Relaxed surfaces of Sc5As2Se (Pnma)

Miller indices refer to the conventional cell with roughly a = 10.7 Å, b = 8.2 Å, c = 7.2 Å. A slab's termination, or an adsorbate's site, needn't be the most stable one. Unless it was free, the lattice is the bulk crystal's, which may come from another functional.

A (321) slab (40 As, 100 Sc and 20 Se atoms), relaxed in r2SCAN+rVV10:
160
Lattice="15.2099 0 0 -2.4857 16.3142 0 0 0 28.1304" pbc="T T F"
Se 5.053 0.2 7.358
Se 10.819 9.086 7.786
Sc 5.735 2.656 7.883
Sc 1.623 14.25 8.287
Sc 6.636 13.059 8.583
Sc 7.84 5.106 8.703
Sc 10.506 0.785 8.767
As 1.084 1.721 8.837
Sc 11.699 6.787 8.825
Sc 2.168 11.278 8.92
Sc 9.728 11.368 8.87
As 12.071 12.745 8.938
Sc 10.823 3.714 9.031
As 13.361 4.665 9.032
As -0.086 9.757 8.978
As 8.223 2.401 9.069
As 7.065 10.48 9.141
Sc -2.139 15.292 9.093
Sc 4.55 16.048 9.114
Sc 2.99 3.644 9.183
As 5.27 5.171 9.175
Sc 5.588 8.078 9.209
As 4.013 13.322 9.258
Sc 9.874 14.479 9.266
Sc -0.565 7.141 9.425
Sc 8.827 8.304 9.353
Sc 13.494 1.639 9.6
Sc 3.922 0.821 9.779
Sc 12.422 9.879 9.78
Sc -0.551 12.344 9.915
Se 1.697 5.943 9.96
Se 7.3 15.045 10.213
Se 9.731 5.901 10.313
Sc 2.36 8.519 10.326
Se 0.083 14.899 10.391
Sc 0.21 3.832 10.687
Sc 4.684 10.995 10.707
Sc 5.974 2.958 10.862
Sc 8.184 12.601 11.229
As 11.267 2.146 11.33
Sc 7.206 6.518 11.293
Sc 1.122 1.019 11.446
As 12.876 7.683 11.383
Sc 2.31 13.922 11.445
As 11.588 15.692 11.361
Sc 8.733 0.967 11.496
As 10.03 10.268 11.454
As 6.05 0.208 11.631
Sc 12.263 4.763 11.592
Sc 3.763 5.696 11.594
Sc 11.222 12.869 11.639
Sc 7.365 9.412 11.694
Sc -0.203 9.481 11.707
As 2.083 11.081 11.73
As 3.189 2.873 11.798
Sc 8.966 3.915 11.83
As 4.826 8.257 11.785
Sc 5.404 14.095 11.752
Sc 8.929 15.678 12.21
Sc 10.189 7.543 12.308
Se -1.658 11.758 12.346
Sc 0.624 6.679 12.411
Se 6.209 11.684 12.737
Sc -1.115 14.385 12.722
Sc 13.789 1.926 12.755
Se 6.511 4.554 12.905
Se 14.401 4.538 13.083
Sc 3.717 0.594 13.271
Sc 2.58 8.789 13.421
Sc 12.167 9.666 13.369
Sc 3.715 12.345 13.685
Sc 7.328 2.132 13.818
As 9.504 13.434 13.779
As 10.72 5.183 13.941
As 6.603 16.094 13.95
Sc 1.424 3.44 13.995
Sc 12.975 6.828 14.005
As 7.946 7.987 13.995
Sc 9.009 10.598 14.041
Sc 10.388 2.379 14.136
Sc 5.395 6.835 14.058
Sc 0.317 11.535 14.09
As 1.379 14.146 14.135
Sc 3.931 15.298 14.073
Sc 11.56 15.305 14.126
As 1.092 0.636 14.189
As 2.723 6.039 14.181
Sc 4.484 3.687 14.312
As -0.178 8.7 14.351
Sc 5.61 9.789 14.446
Sc 6.746 13.344 14.71
Sc 12.368 12.467 14.762
Sc 8.094 5.225 14.859
Se 12.62 1.281 15.047
Se 5.301 1.265 15.226
Sc 13.233 3.893 15.375
Sc 10.441 7.748 15.408
Se 3.117 10.45 15.394
Sc 8.702 15.454 15.719
Se 10.984 10.375 15.785
Sc -0.864 14.59 15.823
Sc 0.397 6.455 15.921
Sc 2.845 1.904 16.301
As 8.623 2.946 16.332
As 4.5 13.876 16.345
Sc 3.921 8.039 16.378
As 7.242 11.053 16.4
Sc 1.961 12.721 16.437
Sc 9.528 12.652 16.423
Sc 8.048 0.123 16.537
Sc 14.758 1.056 16.539
As 5.762 5.611 16.5
Sc 13.313 9.264 16.492
Sc 3.078 4.852 16.634
Sc 10.689 4.8 16.684
Sc 7.015 8.212 16.686
As -0.704 11.866 16.677
As 11.659 14.45 16.747
As 0.544 3.673 16.8
As 12.947 6.442 16.769
Sc 2.12 15.616 16.837
Sc 1.142 9.532 16.901
Sc 5.837 2.861 17.269
Sc 11.602 1.987 17.444
Sc 4.642 11.139 17.423
Se 9.243 7.235 17.74
Sc 6.965 13.614 17.805
Se -0.405 16.233 17.817
Se 2.025 7.088 17.918
Sc 9.876 9.789 18.216
Se 7.628 16.191 18.17
Sc 7.89 4.998 18.351
Sc 12.114 12.254 18.351
Sc 13.527 4.18 18.53
Sc 9.89 14.992 18.705
Sc 0.499 13.829 18.778
Sc 8.821 2.175 18.947
Sc -0.548 7.655 18.864
As 5.312 8.812 18.873
Sc 3.738 14.056 18.921
As 6.541 0.648 18.955
Sc 4.775 6.085 19.017
Sc 11.465 6.841 19.038
As 2.261 11.653 18.989
As 13.66 1.154 19.099
Sc 0.988 2.105 19.099
As 3.588 3.418 19.061
As 12.465 9.388 19.192
Sc 7.157 10.855 19.21
As 9.412 12.376 19.152
As 10.727 4.098 19.294
Sc -0.402 10.766 19.261
Sc 12.837 15.346 19.305
Sc 3.972 0.713 19.428
Sc 1.306 5.034 19.364
Sc 2.69 9.074 19.547
Sc 7.703 7.883 19.843
Sc 6.076 3.163 20.248
Se -1.493 13.047 20.345
Se 6.759 5.619 20.773

A (311) slab (32 As, 80 Sc and 16 Se atoms), relaxed in r2SCAN+rVV10:
128
Lattice="10.8288 0 0 3.4914 19.3448 0 0 0 28.0804" pbc="T T F"
Sc 7.782 3.558 7.862
As 5.131 3.711 8.009
As 2.52 0.495 8.162
Se 8.855 5.956 8.241
Sc 4.556 17.566 8.417
Sc 5.268 0.889 8.618
Se 4.696 14.887 8.637
Sc 11.269 4.84 8.697
Sc 3.423 5.759 8.736
Sc 10.804 1.211 8.858
Sc 10.43 15.046 9.028
As 7.979 1.449 9.429
As 9.255 17.568 9.446
Sc 2.901 2.869 9.503
Sc 6.471 6.076 9.469
Sc 12.108 10.051 9.559
As 3.793 10.741 9.736
Se 8.366 13.223 9.67
Sc 7.196 15.673 9.69
Sc 12.058 18.077 9.687
As 1.442 7.315 9.837
Sc 5.724 12.737 9.758
Sc 2.616 13.271 10.018
Sc 9.562 7.458 10.32
Sc 6.123 3.27 10.548
Sc 8.927 4.279 10.636
Sc 6.563 18.529 10.58
Se 11.303 3.019 10.718
Sc 4.027 8.044 10.749
Sc 8.219 10.751 10.767
As 3.748 18.538 10.902
As 12.229 15.538 10.955
As 6.952 8.314 11.174
Sc 10.679 12.99 11.211
Sc 4.341 15.847 11.206
Se 4.238 1.45 11.381
As 4.382 5.296 11.355
Sc 6.607 0.208 11.589
Sc 1.558 5.222 11.736
Se 10.608 10.268 11.729
Sc 9.439 1.244 11.791
Sc 9.742 16.259 11.841
Sc 5.496 10.657 11.901
Sc 2.314 11.193 12.305
As 4.471 13.232 12.315
As 6.821 16.386 12.313
Sc 7.347 13.542 12.388
Sc 6.981 5.797 12.52
Sc 1.771 1.615 12.565
Sc 11.995 8.18 12.629
As 9.801 6.101 12.722
Sc 12.521 17.823 12.734
As 7.522 2.947 12.918
Sc 8.822 8.649 13.235
Se 3.68 9.045 13.158
Sc 12.738 14.066 13.326
Sc 4.682 3.12 13.397
Sc 4.884 18.099 13.408
As 9.891 14.107 13.731
Sc 7.636 19.209 13.654
Sc 3.524 6.397 13.817
As 7.452 11.008 13.823
Se 9.982 17.988 13.769
Sc 10.057 3.492 13.97
Sc 10.318 11.371 14.11
As 10.484 0.755 14.349
As 2.094 3.854 14.258
Sc 6.023 8.465 14.263
Se 3.056 16.219 14.312
Sc 5.402 14.998 14.426
Sc 4.865 11.742 14.684
Sc 8.154 16.108 14.673
Sc 7.638 0.797 14.755
Sc 11.554 6.213 14.846
Se 5.867 5.818 14.922
As 12.853 11.915 15.162
Sc 11.346 16.384 15.346
As 10.575 8.761 15.359
Sc 8.381 6.682 15.451
Sc 7.776 13.247 15.516
Sc 2.566 9.066 15.561
Sc 2.2 1.32 15.692
As 5.076 1.63 15.765
Sc 7.232 3.669 15.775
As 6.218 17.821 15.767
Sc 4.051 4.205 16.179
Sc 3.297 17.948 16.239
Sc 7.989 9.64 16.345
Sc 10.937 13.619 16.289
Se 9.767 4.594 16.352
Sc 2.94 14.655 16.491
As 5.165 9.567 16.726
Se 5.309 13.412 16.699
Sc 9.696 1.872 16.869
As 2.594 6.548 16.907
Sc 8.698 18.36 16.874
As 11.638 18.669 17.125
As 9.291 15.669 17.179
Sc 1.327 4.111 17.314
Sc 5.52 6.818 17.331
Sc 11.448 10.583 17.444
Se 9.073 11.844 17.363
Sc 3.424 11.592 17.532
Sc 6.475 15.678 17.5
Sc 10.813 7.404 17.76
Sc 6.931 1.592 18.062
As 8.105 7.547 18.243
Sc 3.823 2.125 18.322
As 5.754 4.121 18.345
Se 1.181 1.639 18.41
Sc 11.809 16.13 18.393
Sc 5.842 18.534 18.39
Sc 8.268 4.811 18.522
Sc 3.076 8.786 18.611
Sc 6.645 11.993 18.577
As 3.783 16.639 18.634
As 12.396 13.413 18.651
Sc 13.437 19.161 19.052
Sc 9.572 13.651 19.222
Sc 6.124 9.103 19.344
Sc 9.107 10.022 19.383
Se 8.342 19.32 19.443
Sc 4.278 13.973 19.462
Sc 8.482 16.641 19.663
Se 11.521 8.906 19.839
As 7.026 14.367 19.918
As 4.416 11.151 20.071
Sc 12.593 11.304 20.219

A (201) slab (24 As, 60 Sc and 12 Se atoms), relaxed in r2SCAN+rVV10:
96
Lattice="8.0977 0 0 0 17.912 0 0 0 27.5737" pbc="T T F"
Sc 6.073 17.507 7.605
Sc 6.073 2.959 7.802
As 0.083 4.768 7.858
As 3.965 4.768 7.858
Se 6.073 8.171 7.903
Sc 2.024 2.899 7.957
As 4.075 1.064 8.59
As 8.071 1.064 8.59
Sc 2.024 10.898 8.632
Sc 0.467 8.13 8.691
Sc 3.581 8.13 8.691
Sc 6.073 10.637 8.749
Se 6.073 15.042 8.766
Sc 6.073 5.841 9.21
Se 2.024 14.019 9.263
Sc 0.28 16.313 9.43
Sc 3.769 16.313 9.43
Sc 2.024 5.603 9.578
Sc 4.48 13.129 9.824
Sc 7.667 13.129 9.824
Sc 4.492 3.517 10.315
Sc 7.655 3.517 10.315
Sc 6.073 0.642 10.48
As 0.077 10.344 10.491
As 3.972 10.344 10.491
Sc 2.024 0.658 10.604
Se 2.024 3.226 11.165
As 4.113 6.464 11.232
As 8.033 6.464 11.232
Sc 6.073 8.425 11.187
Sc 2.024 8.484 11.356
Sc 2.024 12.006 11.56
Sc 6.073 15.171 11.715
Sc 6.073 11.661 11.796
Sc 2.024 15.208 11.834
As 0.024 17.19 12.031
As 4.025 17.19 12.031
Se 6.073 2.524 12.248
Sc 6.073 5.078 12.8
Sc 2.024 5.211 12.847
As 4.101 13.335 12.788
As 8.046 13.335 12.788
Sc 0.441 2.254 13.151
Sc 3.607 2.254 13.151
Se 6.073 9.561 13.577
Sc 0.439 10.511 13.588
Sc 3.61 10.511 13.588
Sc 6.073 0.166 13.695
Sc 2.024 17.746 13.879
Sc 4.488 7.401 13.986
Sc 7.659 7.401 13.986
Se 2.024 8.351 13.997
Sc 4.49 15.658 14.422
Sc 7.656 15.658 14.422
Sc 6.073 12.701 14.726
As 0.052 4.577 14.786
As 3.997 4.577 14.786
Sc 2.024 12.834 14.774
Se 2.024 15.388 15.326
As 4.073 0.722 15.542
As 8.074 0.722 15.542
Sc 6.073 2.704 15.74
Sc 2.024 6.251 15.778
Sc 2.024 2.741 15.858
Sc 6.073 5.906 16.013
Sc 6.073 9.428 16.218
As 0.064 11.448 16.342
As 3.984 11.448 16.342
Sc 2.024 9.487 16.387
Se 6.073 14.686 16.409
Sc 6.073 17.254 16.97
As 4.126 7.568 17.083
As 8.021 7.568 17.083
Sc 2.024 17.27 17.094
Sc 0.443 14.395 17.258
Sc 3.606 14.395 17.258
Sc 0.431 4.783 17.749
Sc 3.618 4.783 17.749
Sc 6.073 12.309 17.995
Sc 4.328 1.599 18.143
Sc 7.818 1.599 18.143
Se 6.073 3.893 18.311
Sc 2.024 12.071 18.364
Se 2.024 2.87 18.808
Sc 2.024 7.275 18.825
Sc 6.073 7.014 18.942
Sc 4.516 9.782 18.882
Sc 7.63 9.782 18.882
As 0.026 16.848 18.983
As 4.023 16.848 18.983
Sc 6.073 15.013 19.617
Se 2.024 9.741 19.671
As 4.132 13.144 19.715
As 8.014 13.144 19.715
Sc 2.024 14.953 19.772
Sc 2.024 0.405 19.968

A (301) slab (32 As, 80 Sc and 16 Se atoms), relaxed in r2SCAN+rVV10 with the first 49 atoms held:
128
Lattice="8.0977 0 0 0 24.0684 0 0 0 27.1155" pbc="T T F"
Sc 4.487 10.566 11.27
Sc 7.659 10.566 11.27
Sc 6.073 4.087 11.817
Sc 2.024 4.093 11.981
Se 2.024 10.13 12.105
As 0.063 6.053 12.278
As 3.986 6.053 12.278
As 4.112 2.101 12.398
As 8.035 2.101 12.398
Sc 4.487 20.134 12.492
Sc 7.659 20.134 12.492
Se 6.073 22.336 12.45
Sc 0.438 23.264 12.609
Sc 3.61 23.264 12.609
As 0.063 17.227 12.703
As 3.986 17.227 12.703
Se 2.024 21.061 12.651
As 4.112 13.275 12.824
As 8.035 13.275 12.824
Se 6.073 9.199 12.997
Sc 6.073 15.236 13.12
Sc 2.024 15.242 13.285
Sc 0.438 8.762 13.831
Sc 3.61 8.762 13.831
Sc 6.073 6.604 14.037
Sc 6.073 1.149 14.137
Sc 6.073 11.61 14.05
Sc 2.024 18.661 14.084
Sc 2.024 1.276 14.241
Sc 2.024 11.737 14.155
Sc 6.073 18.293 14.208
Sc 2.024 6.282 14.255
Sc 4.487 4.123 14.461
Sc 7.659 4.123 14.461
Sc 6.073 21.712 15.007
Sc 2.024 21.719 15.171
Se 2.024 3.687 15.295
As 0.063 23.679 15.468
As 3.986 23.679 15.468
Se 6.073 15.893 15.641
As 4.112 19.727 15.588
As 8.035 19.727 15.588
Sc 4.487 13.691 15.682
Sc 7.659 13.691 15.682
Se 2.024 14.619 15.841
Sc 0.438 16.821 15.8
Sc 3.61 16.821 15.8
As 0.063 10.785 15.894
As 3.986 10.785 15.894
Sc 0.374 21.836 7.444
Sc 3.675 21.836 7.444
Sc 6.073 19.635 7.559
Sc 2.024 19.246 7.75
Sc 2.024 7.536 7.769
Sc 2.024 0.4 7.859
Sc 6.073 7.049 7.897
Sc 6.073 14.065 7.908
Sc 6.073 24.059 7.893
Sc 2.024 13.978 8.106
Sc 4.551 17.075 8.13
Sc 7.596 17.075 8.13
Sc 6.073 10.475 8.745
Se 2.024 16.568 8.713
Se 6.073 4.473 8.882
Sc 2.024 10.476 8.978
As 0.003 12.433 9.059
As 4.046 12.433 9.059
Se 2.024 3.388 9.219
As 4.115 8.504 9.213
As 8.031 8.504 9.213
Sc 4.488 2.361 9.424
Sc 7.659 2.361 9.424
Sc 0.374 5.626 9.495
Sc 3.675 5.626 9.495
As 4.085 19.688 9.56
As 8.061 19.688 9.56
As 0.082 23.61 9.646
As 3.967 23.61 9.646
Se 6.073 15.632 9.952
Sc 6.073 21.612 9.958
Sc 2.024 21.64 10.088
Sc 0.476 15.193 10.588
Sc 3.573 15.193 10.588
Sc 6.073 18.102 10.848
Sc 2.024 1.052 10.949
Sc 6.073 13.044 10.877
Sc 2.024 18.121 10.882
Sc 6.073 7.644 10.958
Sc 2.024 12.698 11.042
Sc 6.073 0.638 11.119
Sc 2.024 7.698 11.083
As 4.095 6.874 16.041
As 8.051 6.874 16.041
Se 6.073 2.775 16.138
Sc 2.024 8.8 16.627
Sc 6.073 8.807 16.671
Sc 0.432 2.358 16.966
Sc 3.617 2.358 16.966
Sc 6.073 0.231 17.207
Sc 6.073 5.188 17.18
Sc 2.024 12.261 17.247
Sc 2.024 5.192 17.394
Sc 6.073 12.032 17.4
Sc 2.024 18.808 17.518
Sc 6.073 18.709 17.573
Sc 2.024 23.94 17.577
Sc 4.501 21.749 17.791
Sc 7.646 21.749 17.791
Sc 6.073 15.269 18.275
Se 2.024 21.366 18.327
Sc 2.024 15.33 18.44
As 0.035 17.149 18.474
As 4.014 17.149 18.474
As 4.08 13.284 18.653
As 8.066 13.284 18.653
Sc 4.239 7.105 18.841
Sc 7.908 7.105 18.841
Sc 0.169 10.384 18.8
Sc 3.879 10.384 18.8
As 4.052 4.343 19.005
As 8.094 4.343 19.005
As 4.138 0.607 19.096
As 8.009 0.607 19.096
Sc 6.073 2.522 19.399
Se 2.024 8.513 19.431
Se 6.073 20.543 19.439
Sc 2.024 2.464 19.532
Se 6.073 8.931 19.496

A (401) slab (40 As, 100 Sc and 20 Se atoms), relaxed in r2SCAN+rVV10:
160
Lattice="8.0977 0 0 0 30.6776 0 0 0 27.5008" pbc="T T F"
Sc 2.024 1.939 7.535
Se 6.073 16.312 7.939
Sc 6.073 8.165 8.277
Se 6.073 29.134 8.277
Sc 2.024 8.06 8.448
As 4.067 20.372 8.474
As 8.079 20.372 8.474
Se 2.024 28.213 8.475
Sc 6.073 13.713 8.602
Sc 6.073 4.507 8.737
Sc 2.024 13.367 8.682
Sc 0.476 16.021 8.7
Sc 3.573 16.021 8.7
Sc 6.073 22.185 8.689
As 0.027 24.229 8.685
As 4.022 24.229 8.685
Sc 4.43 27.066 8.721
Sc 7.716 27.066 8.721
Sc 4.566 11.131 8.771
Sc 7.58 11.131 8.771
Sc 2.024 22.246 8.863
Sc 2.024 4.504 9.006
Sc 0.314 30.332 8.993
Sc 3.735 30.332 8.993
As 4.067 2.515 9.085
As 8.079 2.515 9.085
As 4.056 6.425 9.248
As 8.09 6.425 9.248
Se 2.024 10.608 9.274
Sc 6.073 18.686 9.26
Sc 2.024 18.771 9.298
Sc 2.024 25.515 9.912
Sc 6.073 25.129 10.209
Se 6.073 9.515 10.486
As 4.074 13.682 10.529
As 8.072 13.682 10.529
Sc 6.073 1.507 10.644
Sc 2.024 1.489 10.836
Sc 0.485 9.033 11
Sc 3.564 9.033 11
Sc 6.073 6.844 11.115
Sc 6.073 15.617 11.057
As 0.079 17.616 11.056
As 3.97 17.616 11.056
Sc 6.073 28.588 11.068
Sc 2.024 6.495 11.233
Sc 4.415 20.454 11.212
Sc 7.732 20.454 11.212
Sc 2.024 28.583 11.184
Sc 4.493 4.355 11.299
Sc 7.654 4.355 11.299
Sc 2.024 15.551 11.314
Se 6.073 22.534 11.311
Se 2.024 21.56 11.46
Sc 2.024 11.925 11.6
Sc 6.073 11.919 11.571
Sc 0.367 23.659 11.608
Sc 3.682 23.659 11.608
As 4.078 26.567 11.578
As 8.069 26.567 11.578
As 0.032 30.448 11.825
As 4.017 30.448 11.825
Se 2.024 3.818 12.06
Sc 2.024 18.926 12.595
Sc 6.073 18.46 12.68
Se 6.073 2.832 12.872
As 4.091 6.896 13.071
As 8.056 6.896 13.071
As 0.079 10.883 13.318
As 3.97 10.883 13.318
Sc 6.073 25.469 13.266
Sc 2.024 25.574 13.347
Sc 6.073 8.87 13.446
Sc 4.45 13.776 13.451
Sc 7.697 13.776 13.451
Sc 2.024 8.853 13.648
Sc 6.073 0.189 13.678
Sc 0.429 2.322 13.707
Sc 3.619 2.322 13.707
Se 6.073 15.896 13.668
Se 2.024 14.782 13.833
Sc 4.478 28.355 13.794
Sc 7.668 28.355 13.794
Sc 2.024 30.489 13.822
Sc 6.073 21.824 13.853
Sc 0.401 16.902 14.05
Sc 3.648 16.902 14.05
Sc 2.024 21.808 14.055
Sc 6.073 5.104 14.153
Sc 2.024 5.209 14.234
As 4.127 19.795 14.183
As 8.019 19.795 14.183
As 0.042 23.781 14.43
As 4.007 23.781 14.43
Se 2.024 27.846 14.629
Sc 2.024 12.218 14.82
Sc 6.073 11.752 14.905
Se 6.073 26.86 15.441
As 4.081 0.229 15.676
As 8.066 0.229 15.676
As 0.029 4.11 15.923
As 4.02 4.11 15.923
Sc 4.416 7.019 15.893
Sc 7.731 7.019 15.893
Sc 2.024 18.759 15.93
Sc 6.073 18.753 15.901
Se 6.073 9.117 16.041
Se 2.024 8.143 16.19
Sc 6.073 15.127 16.187
Sc 0.444 26.323 16.201
Sc 3.605 26.323 16.201
Sc 6.073 2.094 16.317
Sc 0.366 10.224 16.289
Sc 3.683 10.224 16.289
Sc 6.073 24.183 16.268
Sc 2.024 2.09 16.433
As 4.128 13.062 16.444
As 8.019 13.062 16.444
Sc 2.024 15.06 16.444
Sc 2.024 23.833 16.386
Sc 4.533 21.644 16.501
Sc 7.613 21.644 16.501
Sc 6.073 29.188 16.665
Sc 2.024 29.171 16.857
As 0.025 16.996 16.972
As 4.024 16.996 16.972
Se 2.024 21.162 17.015
Sc 2.024 5.548 17.292
Sc 6.073 5.163 17.589
Sc 6.073 11.906 18.203
Sc 2.024 11.992 18.241
Se 6.073 20.07 18.226
As 0.008 24.253 18.253
As 4.041 24.253 18.253
As 0.019 28.163 18.415
As 4.03 28.163 18.415
Sc 4.363 0.345 18.508
Sc 7.784 0.345 18.508
Sc 6.073 26.173 18.494
Sc 6.073 8.432 18.638
Sc 0.517 19.547 18.73
Sc 3.532 19.547 18.73
Sc 0.382 3.612 18.78
Sc 3.667 3.612 18.78
As 4.076 6.448 18.816
As 8.07 6.448 18.816
Sc 2.024 8.492 18.811
Sc 4.524 14.656 18.8
Sc 7.622 14.656 18.8
Sc 6.073 17.311 18.819
Sc 2.024 26.171 18.764
Sc 2.024 16.964 18.899
Se 6.073 2.465 19.026
As 0.018 10.306 19.027
As 4.031 10.306 19.027
Sc 6.073 22.618 19.053
Se 2.024 1.544 19.224
Sc 2.024 22.513 19.224
Se 2.024 14.365 19.562
Sc 6.073 28.738 19.966
